Relaxed structures from a DFT study of these cases, among others:
- the reaction Ga(C2H5)* + F* + C2H6(g) → Ga(C2H5)2* + HF(g) at a top Ga atom (originally bonded to 3 F and 2 O) on fluorinated β-Ga2O3(010), with 11.6 F per nm²
- the reaction Ga(C2H5)2* + F* → Ga vacancy + GaF(C2H5)2(g) at a top Ga atom (originally bonded to 3 F and 2 O) on fluorinated β-Ga2O3(010), with 11.6 F per nm²
- the reaction Ga* + 3 F* → Ga vacancy + GaF3(g) at a top Ga atom (originally bonded to 3 F and 2 O) on fluorinated β-Ga2O3(010), with 11.6 F per nm²
- the reaction Ga* + 3 F* + 2 C2H6(g) → Ga vacancy + GaF(C2H5)2(g) + 2 HF(g) at a top Ga atom (originally bonded to 3 F and 2 O) on fluorinated β-Ga2O3(010), with 11.6 F per nm²
- the vacancy left by removing a top Ga atom (originally bonded to 3 F and 2 O) and 3 F on fluorinated β-Ga2O3(010), with 11.6 F per nm²
- gaseous GaF(C2H5)2
- the reaction Ga(C2H5)* + F* + Zn(C2H5)2(g) → Ga(C2H5)2* + ZnF(C2H5)(g) at a top Ga atom (originally bonded to 3 F and 2 O) on fluorinated β-Ga2O3(010), with 11.6 F per nm²
- the reaction Ga* + 3 F* + 2 Zn(C2H5)2(g) → Ga vacancy + GaF(C2H5)2(g) + 2 ZnF(C2H5)(g) at a top Ga atom (originally bonded to 3 F and 2 O) on fluorinated β-Ga2O3(010), with 11.6 F per nm²

They can include metastable forms and reference structures, such as a clean host or a free molecule. Learned potentials proposed many of the starting structures, and made any amorphous part.

A slab (4 C, 30 F, 48 Ga, 10 H and 56 O atoms), relaxed in r2SCAN+rVV10 with the first 48 atoms held:
148
Lattice="11.595 0 0 -2.9132 11.8541 0 0 0 30" pbc="T T F"
F 0.421 1.846 6.002
F 6.207 1.847 6.006
F 2.45 10.017 6.001
F 8.243 10.016 6
F 1.438 5.93 6.186
F 7.235 5.929 6.186
F 4.337 5.929 6.371
F 10.134 5.93 6.371
Ga 0.072 5.023 7.224
Ga 5.868 5.022 7.224
Ga 2.802 6.839 7.224
Ga 8.6 6.838 7.224
F 1.545 0.019 7.572
F 7.342 0.02 7.572
Ga 1.18 1.976 7.566
Ga 6.975 1.976 7.567
O 1.456 3.825 7.609
F 4.438 3.794 7.647
O 7.253 3.825 7.608
F 10.237 3.793 7.646
O 1.418 8.035 7.608
O 7.216 8.034 7.609
F -1.565 8.067 7.646
F 4.232 8.066 7.645
Ga 1.692 9.885 7.566
Ga 7.489 9.884 7.566
F 1.327 11.842 7.574
F 7.126 11.844 7.573
O 0.003 5.939 8.832
O 2.871 5.923 8.832
O 5.801 5.938 8.832
O 8.669 5.922 8.832
O 2.711 2.022 8.922
O 8.508 2.022 8.923
Ga 2.882 4.02 8.894
Ga 8.68 4.019 8.893
Ga -0.009 7.841 8.893
Ga 5.79 7.84 8.894
O 0.161 9.838 8.921
O 5.959 9.839 8.92
Ga 4.268 1.071 9.055
Ga 10.066 1.071 9.054
O 0.104 1.823 9.086
O 5.9 1.823 9.087
O 2.77 10.037 9.085
O 8.567 10.038 9.085
Ga -1.396 10.79 9.053
Ga 4.402 10.79 9.053
Ga -0.039 4.849 10.321
Ga 5.757 4.853 10.32
Ga 2.93 7.019 10.327
O 4.158 3.956 10.381
O 9.95 3.97 10.372
Ga 8.708 6.989 10.366
O -1.287 7.895 10.385
O 4.529 7.916 10.385
Ga 7.161 1.859 10.524
O 1.539 3.849 10.461
O 7.327 3.846 10.453
O 1.339 7.998 10.477
O 7.151 8.026 10.483
O 4.271 0.05 10.587
O 10.072 0.064 10.588
Ga 1.343 1.859 10.554
Ga 1.53 9.981 10.557
Ga 7.337 10.01 10.575
O -1.362 11.8 10.572
O 4.402 11.8 10.578
O 5.84 5.9 11.845
O 8.612 2.051 11.924
Ga 2.969 4.082 11.897
Ga 8.774 4.096 11.896
O 0.041 5.852 11.877
O 2.854 5.994 11.87
O 8.64 5.998 11.92
Ga -0.145 7.755 11.915
Ga 5.735 7.816 11.916
O 2.801 2.071 11.989
O 0.109 9.75 12.001
O 5.908 9.806 12.007
Ga 4.359 1.121 12.085
O 0.214 1.929 12.079
O 5.978 1.917 12.085
O 2.707 9.906 12.084
O 8.488 9.994 12.121
Ga -1.457 10.767 12.095
Ga 4.325 10.769 12.11
Ga 10.205 1.063 12.152
Ga 7.362 1.868 13.399
O 1.632 3.929 13.438
O 7.361 3.871 13.364
O 10.026 3.926 13.36
O 4.257 4.011 13.367
Ga 0.017 4.784 13.383
Ga 5.852 4.867 13.355
Ga 2.887 6.974 13.419
O -1.346 7.778 13.429
O 4.476 7.825 13.389
F 1.418 11.846 13.545
Ga 1.489 1.872 13.57
Ga 8.64 6.863 13.603
O 1.311 7.905 13.552
O 7.12 7.973 13.56
Ga 1.485 9.874 13.555
Ga 7.277 10.088 13.627
O -1.354 11.818 13.585
O 4.289 11.839 13.611
O 10.059 0.163 13.737
F 0.036 2.029 14.814
Ga 3.116 3.909 14.842
F 5.803 5.911 14.847
O 8.335 2.183 14.926
Ga 8.867 4.05 14.901
F 0.109 5.872 14.858
F 2.847 5.866 14.879
Ga -0.186 7.846 14.893
Ga 5.656 7.905 14.868
O 0.165 9.745 14.891
F 2.932 9.845 14.865
O 5.92 9.788 14.902
F 8.775 9.893 14.929
O 2.709 2.111 14.967
O 8.598 5.807 15.043
Ga -1.236 10.857 15.143
Ga 4.497 10.862 15.189
Ga 9.959 1.392 15.335
F 10.039 3.339 16.165
F 4.816 7.803 16.393
F 3.825 3.982 16.469
F -0.754 7.766 16.531
F 10.161 0.25 16.619
H 4.739 0.44 16.623
F -1.341 11.841 16.59
F 4.236 11.792 16.611
Ga 2.7 1.875 16.958
H 0.884 3.638 16.956
C 4.303 0.925 17.503
H 5.742 2.565 17.534
C 1.221 2.903 17.696
H 0.375 2.225 17.842
H 3.978 0.115 18.163
C 5.344 1.802 18.204
H 6.183 1.203 18.56
H 2.431 4.289 18.868
C 1.593 3.603 19.006
H 4.915 2.325 19.061
H 0.753 4.182 19.395
H 1.879 2.885 19.777

A slab (4 C, 30 F, 48 Ga, 10 H and 56 O atoms), relaxed in r2SCAN+rVV10 with the first 48 atoms held:
148
Lattice="11.595 0 0 -2.9132 11.8541 0 0 0 30" pbc="T T F"
F 0.421 1.846 6.002
F 6.207 1.847 6.006
F 2.45 10.017 6.001
F 8.243 10.016 6
F 1.438 5.93 6.186
F 7.235 5.929 6.186
F 4.337 5.929 6.371
F 10.134 5.93 6.371
Ga 0.072 5.023 7.224
Ga 5.868 5.022 7.224
Ga 2.802 6.839 7.224
Ga 8.6 6.838 7.224
F 1.545 0.019 7.572
F 7.342 0.02 7.572
Ga 1.18 1.976 7.566
Ga 6.975 1.976 7.567
O 1.456 3.825 7.609
F 4.438 3.794 7.647
O 7.253 3.825 7.608
F 10.237 3.793 7.646
O 1.418 8.035 7.608
O 7.216 8.034 7.609
F -1.565 8.067 7.646
F 4.232 8.066 7.645
Ga 1.692 9.885 7.566
Ga 7.489 9.884 7.566
F 1.327 11.842 7.574
F 7.126 11.844 7.573
O 0.003 5.939 8.832
O 2.871 5.923 8.832
O 5.801 5.938 8.832
O 8.669 5.922 8.832
O 2.711 2.022 8.922
O 8.508 2.022 8.923
Ga 2.882 4.02 8.894
Ga 8.68 4.019 8.893
Ga -0.009 7.841 8.893
Ga 5.79 7.84 8.894
O 0.161 9.838 8.921
O 5.959 9.839 8.92
Ga 4.268 1.071 9.055
Ga 10.066 1.071 9.054
O 0.104 1.823 9.086
O 5.9 1.823 9.087
O 2.77 10.037 9.085
O 8.567 10.038 9.085
Ga -1.396 10.79 9.053
Ga 4.402 10.79 9.053
Ga -0.031 4.854 10.318
Ga 5.75 4.859 10.331
Ga 2.91 7.011 10.33
Ga 8.714 7.009 10.325
O 4.152 3.972 10.385
O 9.954 3.972 10.372
O -1.285 7.897 10.379
O 4.524 7.885 10.379
Ga 7.114 1.857 10.548
O 7.328 3.848 10.483
O 1.538 3.855 10.457
O 1.334 8.005 10.464
O 7.139 8.006 10.476
O 10.063 0.049 10.578
O 4.281 0.071 10.593
Ga 1.36 1.866 10.565
Ga 1.534 10.014 10.57
Ga 7.334 9.992 10.564
O -1.392 11.808 10.574
O 4.414 11.804 10.583
Ga 2.968 4.066 11.908
Ga 8.782 4.088 11.875
O 0.023 5.878 11.86
O 5.854 5.867 11.886
O 2.838 5.997 11.879
O 8.61 5.993 11.878
Ga -0.096 7.798 11.898
Ga 5.693 7.787 11.902
O 2.782 2.076 12.005
O 8.613 2.077 11.963
O 0.085 9.767 11.977
O 5.896 9.772 11.99
Ga 10.195 1.063 12.108
O 5.974 1.943 12.112
O 0.174 1.971 12.078
O 2.728 9.832 12.067
O 8.504 9.922 12.09
Ga 4.303 10.745 12.095
Ga -1.467 10.783 12.101
Ga 4.343 1.031 12.221
Ga 7.344 1.825 13.427
O 1.597 3.949 13.432
O 4.212 4.02 13.401
O 9.971 4.073 13.385
Ga 0.016 4.836 13.372
Ga 5.808 4.841 13.408
Ga 2.838 7.013 13.412
Ga 8.647 7.011 13.409
O -1.336 7.805 13.394
O 4.474 7.776 13.4
O 1.282 7.956 13.536
O 7.097 7.965 13.544
O 10.077 0.049 13.634
Ga 1.435 1.902 13.576
O 7.353 3.865 13.552
Ga 1.464 10.049 13.576
Ga 7.263 9.995 13.576
O -1.5 11.843 13.602
O 4.346 11.799 13.609
O 4.308 0.001 13.655
F -0.173 2.128 14.815
F 0.074 5.924 14.844
O 8.481 2.079 14.906
Ga 3.062 3.937 14.892
Ga 8.833 3.956 14.877
F 2.819 5.896 14.886
F 5.91 5.934 14.877
F 8.574 5.911 14.879
Ga -0.189 7.888 14.884
Ga 5.609 7.893 14.89
O 0.137 9.735 14.937
F 2.947 9.747 14.912
O 5.917 9.755 14.898
F 8.761 9.866 14.902
O 2.539 2.177 15.039
Ga -1.248 10.861 15.128
Ga 9.958 1.051 15.209
Ga 4.447 10.795 15.177
H 1.007 4.116 16.193
H 5.093 1.15 16.305
F 4.09 3.951 16.341
F 9.632 4.008 16.425
F -0.983 7.723 16.429
F 4.785 7.777 16.423
F 10.335 0.133 16.615
F -1.341 11.832 16.596
F 4.448 11.79 16.586
Ga 2.772 1.744 16.948
H 1.451 11.644 17.135
C 4.494 0.876 17.178
C 1.187 4.171 17.278
H 2.039 4.828 17.46
H 0.292 4.662 17.666
H 0.475 2.193 17.802
C 1.396 2.779 17.869
C 5.194 1.295 18.472
H 5.335 2.377 18.512
H 6.176 0.828 18.557
H 1.643 2.853 18.93
H 4.613 1.01 19.352

A slab (4 C, 30 F, 48 Ga, 10 H and 56 O atoms), relaxed in r2SCAN+rVV10 with the first 48 atoms held:
148
Lattice="11.595 0 0 -2.9132 11.8541 0 0 0 30" pbc="T T F"
F 0.421 1.846 6.002
F 6.207 1.847 6.006
F 2.45 10.017 6.001
F 8.243 10.016 6
F 1.438 5.93 6.186
F 7.235 5.929 6.186
F 4.337 5.929 6.371
F 10.134 5.93 6.371
Ga 0.072 5.023 7.224
Ga 5.868 5.022 7.224
Ga 2.802 6.839 7.224
Ga 8.6 6.838 7.224
F 1.545 0.019 7.572
F 7.342 0.02 7.572
Ga 1.18 1.976 7.566
Ga 6.975 1.976 7.567
O 1.456 3.825 7.609
F 4.438 3.794 7.647
O 7.253 3.825 7.608
F 10.237 3.793 7.646
O 1.418 8.035 7.608
O 7.216 8.034 7.609
F -1.565 8.067 7.646
F 4.232 8.066 7.645
Ga 1.692 9.885 7.566
Ga 7.489 9.884 7.566
F 1.327 11.842 7.574
F 7.126 11.844 7.573
O 0.003 5.939 8.832
O 2.871 5.923 8.832
O 5.801 5.938 8.832
O 8.669 5.922 8.832
O 2.711 2.022 8.922
O 8.508 2.022 8.923
Ga 2.882 4.02 8.894
Ga 8.68 4.019 8.893
Ga -0.009 7.841 8.893
Ga 5.79 7.84 8.894
O 0.161 9.838 8.921
O 5.959 9.839 8.92
Ga 4.268 1.071 9.055
Ga 10.066 1.071 9.054
O 0.104 1.823 9.086
O 5.9 1.823 9.087
O 2.77 10.037 9.085
O 8.567 10.038 9.085
Ga -1.396 10.79 9.053
Ga 4.402 10.79 9.053
Ga -0.034 4.851 10.316
Ga 5.751 4.859 10.332
Ga 2.911 7.019 10.318
Ga 8.716 7.006 10.327
O 4.153 3.971 10.39
O 9.952 3.967 10.375
O -1.287 7.897 10.376
O 4.528 7.886 10.378
O 7.324 3.844 10.485
O 1.538 3.857 10.456
O 1.334 8.009 10.458
O 7.14 8.003 10.476
O 4.278 0.073 10.593
O 10.062 0.051 10.578
Ga 1.357 1.868 10.564
Ga 7.108 1.854 10.559
Ga 1.533 10.016 10.568
Ga 7.334 9.994 10.564
O -1.392 11.811 10.574
O 4.411 11.802 10.588
Ga 2.964 4.077 11.907
Ga 8.775 4.078 11.877
O 0.017 5.883 11.851
O 5.849 5.859 11.893
O 2.843 6.005 11.864
O 8.603 5.984 11.876
Ga -0.098 7.802 11.895
Ga 5.702 7.787 11.899
O 2.779 2.087 12.01
O 8.597 2.074 11.978
O 0.081 9.771 11.969
O 5.902 9.774 11.989
Ga 10.185 1.069 12.105
O 5.964 1.942 12.123
O 0.17 1.971 12.075
O 2.73 9.831 12.064
O 8.51 9.912 12.086
Ga 4.308 10.745 12.105
Ga -1.47 10.786 12.103
Ga 4.335 1.029 12.221
O 1.574 3.975 13.419
O 4.186 4.048 13.444
O 9.96 4.083 13.39
Ga 5.803 4.832 13.415
Ga -0.007 4.863 13.372
Ga 8.646 6.997 13.411
Ga 2.841 7.055 13.373
O -1.335 7.781 13.393
O 4.487 7.791 13.389
Ga 7.316 1.822 13.465
O 1.266 7.957 13.506
O 7.1 7.956 13.544
O 10.089 0.042 13.622
Ga 1.431 1.897 13.569
O 7.341 3.851 13.573
Ga 1.459 10.042 13.568
Ga 7.278 9.99 13.576
O -1.499 11.842 13.606
O 4.342 11.791 13.63
O 1.38 11.847 13.651
F -0.167 2.145 14.802
F 2.804 5.968 14.847
O 8.517 2.063 14.903
Ga 8.831 3.946 14.888
Ga 2.956 3.999 14.863
F 0.091 5.911 14.872
F 5.883 5.919 14.893
F 8.554 5.901 14.882
Ga -0.194 7.88 14.885
Ga 5.616 7.89 14.887
O 0.145 9.72 14.928
F 2.95 9.721 14.887
O 5.931 9.752 14.894
F 8.779 9.871 14.896
O 2.519 2.211 15.026
H 5.233 1.89 15.095
Ga -1.224 10.865 15.137
Ga 9.994 1.039 15.197
Ga 4.45 10.767 15.187
C 5.498 2.145 16.136
H 6.535 1.869 16.321
H 5.416 3.23 16.259
F 9.611 4.016 16.443
F -1.03 7.725 16.408
F 4.803 7.782 16.424
F 10.374 0.096 16.586
F 3.312 4.171 16.599
F -1.2 11.808 16.616
F 4.385 11.64 16.673
H 4.635 0.314 16.899
Ga 2.694 1.932 16.981
C 4.571 1.387 17.096
H 0.503 3.102 17.246
C 1.125 2.545 17.955
H 4.927 1.526 18.12
H 0.544 1.666 18.244
H 2.036 4.294 18.888
C 1.451 3.418 19.169
H 0.537 3.773 19.649
H 2.021 2.867 19.92

A slab (4 C, 30 F, 48 Ga, 10 H and 56 O atoms), relaxed in r2SCAN+rVV10 with the first 48 atoms held:
148
Lattice="11.595 0 0 -2.9132 11.8541 0 0 0 30" pbc="T T F"
F 0.421 1.846 6.002
F 6.207 1.847 6.006
F 2.45 10.017 6.001
F 8.243 10.016 6
F 1.438 5.93 6.186
F 7.235 5.929 6.186
F 4.337 5.929 6.371
F 10.134 5.93 6.371
Ga 0.072 5.023 7.224
Ga 5.868 5.022 7.224
Ga 2.802 6.839 7.224
Ga 8.6 6.838 7.224
F 1.545 0.019 7.572
F 7.342 0.02 7.572
Ga 1.18 1.976 7.566
Ga 6.975 1.976 7.567
O 1.456 3.825 7.609
F 4.438 3.794 7.647
O 7.253 3.825 7.608
F 10.237 3.793 7.646
O 1.418 8.035 7.608
O 7.216 8.034 7.609
F -1.565 8.067 7.646
F 4.232 8.066 7.645
Ga 1.692 9.885 7.566
Ga 7.489 9.884 7.566
F 1.327 11.842 7.574
F 7.126 11.844 7.573
O 0.003 5.939 8.832
O 2.871 5.923 8.832
O 5.801 5.938 8.832
O 8.669 5.922 8.832
O 2.711 2.022 8.922
O 8.508 2.022 8.923
Ga 2.882 4.02 8.894
Ga 8.68 4.019 8.893
Ga -0.009 7.841 8.893
Ga 5.79 7.84 8.894
O 0.161 9.838 8.921
O 5.959 9.839 8.92
Ga 4.268 1.071 9.055
Ga 10.066 1.071 9.054
O 0.104 1.823 9.086
O 5.9 1.823 9.087
O 2.77 10.037 9.085
O 8.567 10.038 9.085
Ga -1.396 10.79 9.053
Ga 4.402 10.79 9.053
Ga -0.031 4.854 10.318
Ga 5.751 4.859 10.331
Ga 2.91 7.011 10.33
Ga 8.714 7.009 10.325
O 4.152 3.972 10.385
O 9.954 3.973 10.373
O -1.285 7.897 10.378
O 4.524 7.884 10.379
Ga 7.115 1.857 10.547
O 7.328 3.848 10.482
O 1.538 3.855 10.458
O 1.334 8.005 10.464
O 7.139 8.006 10.476
O 10.063 0.049 10.578
O 4.28 0.071 10.593
Ga 1.359 1.866 10.566
Ga 1.533 10.014 10.57
Ga 7.333 9.992 10.564
O -1.392 11.808 10.574
O 4.415 11.804 10.582
Ga 2.968 4.066 11.907
Ga 8.782 4.088 11.876
O 0.023 5.878 11.86
O 5.853 5.866 11.886
O 2.838 5.996 11.88
O 8.61 5.993 11.878
Ga -0.096 7.798 11.898
Ga 5.693 7.787 11.902
O 2.782 2.076 12.006
O 8.613 2.077 11.962
O 0.085 9.768 11.977
O 5.896 9.772 11.99
Ga 10.196 1.063 12.109
O 5.974 1.943 12.111
O 0.175 1.97 12.079
O 2.727 9.832 12.067
O 8.504 9.922 12.09
Ga 4.303 10.745 12.094
Ga -1.468 10.782 12.101
Ga 4.343 1.031 12.22
Ga 7.344 1.825 13.426
O 1.596 3.948 13.434
O 4.212 4.018 13.402
O 9.971 4.074 13.386
Ga 0.016 4.836 13.372
Ga 5.807 4.84 13.408
Ga 2.836 7.013 13.413
Ga 8.647 7.012 13.409
O -1.338 7.808 13.391
O 4.473 7.776 13.4
O 1.281 7.958 13.535
O 7.096 7.965 13.545
O 10.076 0.048 13.634
Ga 1.435 1.902 13.58
O 7.351 3.864 13.552
Ga 7.263 9.994 13.576
Ga 1.464 10.05 13.576
O -1.499 11.842 13.602
O 4.346 11.8 13.607
O 4.31 0.002 13.655
F -0.175 2.127 14.815
F 0.073 5.929 14.841
O 8.482 2.08 14.904
Ga 3.059 3.935 14.891
Ga 8.831 3.956 14.877
F 2.817 5.896 14.885
F 5.908 5.933 14.878
F 8.572 5.91 14.878
Ga -0.192 7.89 14.883
Ga 5.608 7.892 14.891
O 0.138 9.737 14.939
F 2.946 9.748 14.914
O 5.916 9.754 14.898
F 8.76 9.867 14.902
O 2.536 2.175 15.046
Ga -1.249 10.862 15.13
Ga 9.957 1.05 15.21
Ga 4.447 10.794 15.174
H 0.987 4.123 16.178
H 4.977 0.873 16.282
F 4.08 3.951 16.345
F 9.629 4.01 16.426
F -0.999 7.721 16.421
F 4.781 7.775 16.422
F 10.331 0.13 16.615
F -1.342 11.835 16.597
F 4.443 11.804 16.573
Ga 2.753 1.756 16.967
C 4.46 0.874 17.247
C 1.162 4.185 17.262
H 2.018 4.838 17.443
H 1.355 11.68 17.496
H 0.269 4.683 17.644
H 0.44 2.209 17.78
C 1.36 2.795 17.86
H 5.552 2.574 18.064
C 5.312 1.543 18.329
H 6.25 1.006 18.474
H 1.59 2.871 18.925
H 4.793 1.568 19.29

A slab (4 C, 30 F, 48 Ga, 10 H and 56 O atoms), relaxed in r2SCAN+rVV10 with the first 48 atoms held:
148
Lattice="11.595 0 0 -2.9132 11.8541 0 0 0 30" pbc="T T F"
F 0.421 1.846 6.002
F 6.207 1.847 6.006
F 2.45 10.017 6.001
F 8.243 10.016 6
F 1.438 5.93 6.186
F 7.235 5.929 6.186
F 4.337 5.929 6.371
F 10.134 5.93 6.371
Ga 0.072 5.023 7.224
Ga 5.868 5.022 7.224
Ga 2.802 6.839 7.224
Ga 8.6 6.838 7.224
F 1.545 0.019 7.572
F 7.342 0.02 7.572
Ga 1.18 1.976 7.566
Ga 6.975 1.976 7.567
O 1.456 3.825 7.609
F 4.438 3.794 7.647
O 7.253 3.825 7.608
F 10.237 3.793 7.646
O 1.418 8.035 7.608
O 7.216 8.034 7.609
F -1.565 8.067 7.646
F 4.232 8.066 7.645
Ga 1.692 9.885 7.566
Ga 7.489 9.884 7.566
F 1.327 11.842 7.574
F 7.126 11.844 7.573
O 0.003 5.939 8.832
O 2.871 5.923 8.832
O 5.801 5.938 8.832
O 8.669 5.922 8.832
O 2.711 2.022 8.922
O 8.508 2.022 8.923
Ga 2.882 4.02 8.894
Ga 8.68 4.019 8.893
Ga -0.009 7.841 8.893
Ga 5.79 7.84 8.894
O 0.161 9.838 8.921
O 5.959 9.839 8.92
Ga 4.268 1.071 9.055
Ga 10.066 1.071 9.054
O 0.104 1.823 9.086
O 5.9 1.823 9.087
O 2.77 10.037 9.085
O 8.567 10.038 9.085
Ga -1.396 10.79 9.053
Ga 4.402 10.79 9.053
Ga 5.733 4.846 10.327
Ga -0.033 4.852 10.332
Ga 8.711 7.003 10.326
O 4.134 3.976 10.414
O 9.94 3.988 10.386
Ga 2.905 6.981 10.35
O -1.293 7.905 10.379
O 4.508 7.887 10.366
O 1.532 3.853 10.451
O 7.322 3.864 10.483
O 1.339 7.996 10.457
O 7.136 8.019 10.487
Ga 1.516 10.002 10.534
Ga 7.35 9.999 10.544
O 10.048 0.045 10.578
O 4.273 0.056 10.583
Ga 1.352 1.859 10.558
Ga 7.127 1.881 10.565
O -1.399 11.788 10.591
O 4.423 11.826 10.561
Ga 8.779 4.087 11.912
O 0.024 5.894 11.873
O 5.859 5.887 11.87
O 2.875 5.978 11.908
O 8.632 6.022 11.897
Ga -0.091 7.796 11.883
Ga 5.658 7.787 11.873
O 0.139 1.953 12.04
O 2.789 2.063 11.978
O 8.565 2.091 11.993
Ga 2.941 4.06 11.983
O 0.102 9.767 11.956
O 5.87 9.792 11.966
O 2.762 9.872 12.006
Ga 10.138 1.1 12.092
O 5.96 1.912 12.087
O 8.499 9.928 12.116
Ga 4.307 10.827 12.088
Ga 4.34 1.047 12.158
Ga -1.461 10.79 12.164
O 1.565 3.875 13.381
O 4.283 3.985 13.439
O 10.012 4.089 13.4
Ga 0.065 4.854 13.404
Ga 5.844 4.894 13.401
Ga 8.684 7.058 13.406
O 4.511 7.797 13.397
O -1.313 7.901 13.444
Ga 7.123 10.03 13.447
Ga 1.386 1.973 13.532
O 7.401 3.936 13.521
Ga 2.905 6.916 13.496
O 1.345 7.931 13.458
Ga 1.577 9.918 13.48
O 1.423 0.012 13.635
O 10.121 0.057 13.624
Ga 7.178 1.89 13.579
O 7.144 8.033 13.584
O 1.385 11.797 13.615
O 4.358 11.823 13.626
F 5.712 2.13 14.834
F 0.024 6.007 14.84
Ga -0.039 7.989 14.819
F 3.031 9.71 14.834
O 2.738 1.807 14.896
F -0.078 2.139 14.87
O 8.545 2.114 14.891
Ga 8.864 3.984 14.875
F 5.956 5.979 14.879
F 8.623 5.967 14.873
Ga 5.636 7.922 14.894
O 0.272 9.848 14.853
O 5.965 9.814 14.918
Ga -0.081 11.74 14.868
Ga 4.025 3.054 15.035
F 2.855 5.994 14.98
Ga 10.015 1.091 15.171
Ga 4.47 10.827 15.195
H 9.062 9.296 15.614
F 4.376 3.916 16.486
F 9.572 4.124 16.462
F 4.85 7.888 16.451
F 10.227 0.22 16.648
F -0.216 7.895 16.603
F -0.603 11.553 16.628
F 4.177 11.736 16.628
C 8.902 9.35 16.706
H 7.302 7.852 16.811
H 8.256 10.211 16.876
H 8.912 7.188 17.095
C 8.283 8.064 17.252
Ga -0.933 9.721 17.457
H 2.08 9.134 17.578
H 1.896 10.892 17.628
C 1.816 9.978 18.219
H 8.093 8.149 18.324
C 0.421 9.816 18.831
H 2.577 10.04 19
H 0.36 8.907 19.433
H 0.182 10.659 19.484

A molecule (4 C, 1 F, 1 Ga and 10 H atoms), relaxed in r2SCAN+rVV10:
16
pbc="F F F"
Ga 0.102 -1.292 -0.178
F 0.252 -3.041 -0.421
C 0.172 -0.834 1.717
C 0.012 0.647 2.058
H -0.598 -1.438 2.205
H 1.124 -1.225 2.091
H -0.947 1.04 1.716
H 0.791 1.257 1.595
H 0.065 0.819 3.136
C -0.093 -0.357 -1.879
C -0.144 1.168 -1.809
H -0.997 -0.761 -2.346
H 0.733 -0.699 -2.511
H 0.768 1.585 -1.376
H -0.977 1.519 -1.198
H -0.261 1.612 -2.801

A molecule (8 C, 2 F, 2 Ga and 20 H atoms), relaxed in r2SCAN+rVV10:
32
pbc="F F F"
Ga 0.73 -1.003 -0.531
F -0.078 -0.767 1.237
C -0.574 -2.105 -1.481
C -1.045 -3.307 -0.658
H -1.419 -1.455 -1.729
H -0.149 -2.435 -2.432
H -1.475 -2.994 0.295
H -0.223 -3.989 -0.431
H -1.806 -3.885 -1.19
C 2.663 -0.842 -0.325
C 3.273 0.149 -1.322
H 3.122 -1.827 -0.437
H 2.856 -0.521 0.701
H 2.824 1.139 -1.227
H 3.126 -0.173 -2.355
H 4.35 0.259 -1.168
Ga -0.942 0.968 0.964
F 0.084 0.837 -0.7
C -2.773 0.56 0.418
C -3.192 1.304 -0.853
H -3.458 0.787 1.239
H -2.823 -0.522 0.263
H -2.519 1.087 -1.684
H -3.185 2.387 -0.709
H -4.202 1.027 -1.166
C 0.038 2.234 2.075
C 1.542 1.965 2.102
H -0.38 2.204 3.086
H -0.168 3.24 1.696
H 1.76 0.979 2.516
H 2.074 2.702 2.708
H 1.97 1.996 1.097
